Relaxed point defects in BaCaSn (Pnma)

Each is one defect in a periodic cell, named by the atoms that it adds and removes. Nearby atoms may have rearranged, and its site needn't be the most stable one. Unless it was free, the lattice is the bulk crystal's, which may come from another functional.

One Ca vacancy (Ba24Ca23Sn24, net moment 1.1 μB), relaxed in r2SCAN+rVV10:
71
Lattice="-8.8445 0 9.6076 8.8445 0 9.6076 0 15.8892 19.2151" pbc="T T T"
Ba 0.244 1.324 2.002
Sn -2.125 1.324 5.792
Ba -0.019 3.739 7.663
Sn -6.417 1.324 8.621
Sn 2.523 1.324 8.784
Ca -3.159 1.324 8.954
Ca 5.749 1.324 8.957
Ca 3.14 3.997 10.352
Sn -2.407 3.96 10.615
Ba 0.163 6.578 11.337
Ba 0.16 1.324 11.411
Ba 4.532 1.324 12.607
Ba -4.356 1.324 12.732
Ba -4.239 6.615 12.652
Sn -6.881 4.074 13.345
Sn 1.972 3.98 13.424
Sn 1.975 9.269 13.375
Ca -1.304 3.968 13.724
Ca 7.542 4.019 13.686
Ca -1.276 9.269 13.691
Ca 1.295 1.324 15.15
Ca 1.269 6.625 15.119
Sn -1.987 6.62 15.439
Sn -1.987 1.324 15.452
Ba -4.7 3.857 16.156
Ba 4.257 4.004 16.183
Ba 4.255 9.269 16.169
Ba -0.173 3.957 17.49
Ba -0.178 9.269 17.46
Sn -6.412 6.604 18.173
Sn 2.473 6.628 18.17
Sn 2.473 11.909 18.17
Ca -3.16 6.591 18.482
Ca 5.762 6.594 18.492
Ca -3.16 11.946 18.482
Ca 3.154 3.988 19.92
Ca -5.731 9.269 19.902
Ca 3.169 9.269 19.903
Sn -2.466 9.269 20.217
Sn 6.418 9.269 20.23
Sn -2.43 3.993 20.261
Sn -2.43 14.545 20.261
Ba 0.172 6.634 20.935
Ba 0.172 11.904 20.935
Ba -4.261 6.64 22.272
Ba -4.261 11.898 22.272
Ba 4.606 11.922 22.259
Sn 1.988 9.269 22.962
Sn 1.963 14.464 22.952
Ca -1.283 9.269 23.298
Ca -1.303 14.518 23.293
Ca 1.274 6.652 24.724
Ca -7.576 11.913 24.726
Ca 1.274 11.886 24.724
Sn -1.973 6.631 25.034
Sn -1.973 11.906 25.034
Sn 6.857 11.917 25.047
Ba 4.259 9.269 25.759
Ba -4.587 14.534 25.79
Ba 4.145 14.68 25.763
Ba -0.019 14.799 26.878
Ba -0.177 9.269 27.069
Ba 8.672 14.58 27.098
Sn 2.433 11.933 27.781
Ca -3.083 11.943 28.099
Ca -5.69 14.549 29.528
Ca 3.14 14.54 29.567
Sn -2.407 14.577 29.83
Ba 0.163 11.96 30.552
Sn 1.972 14.558 32.639
Ca -1.304 14.569 32.94
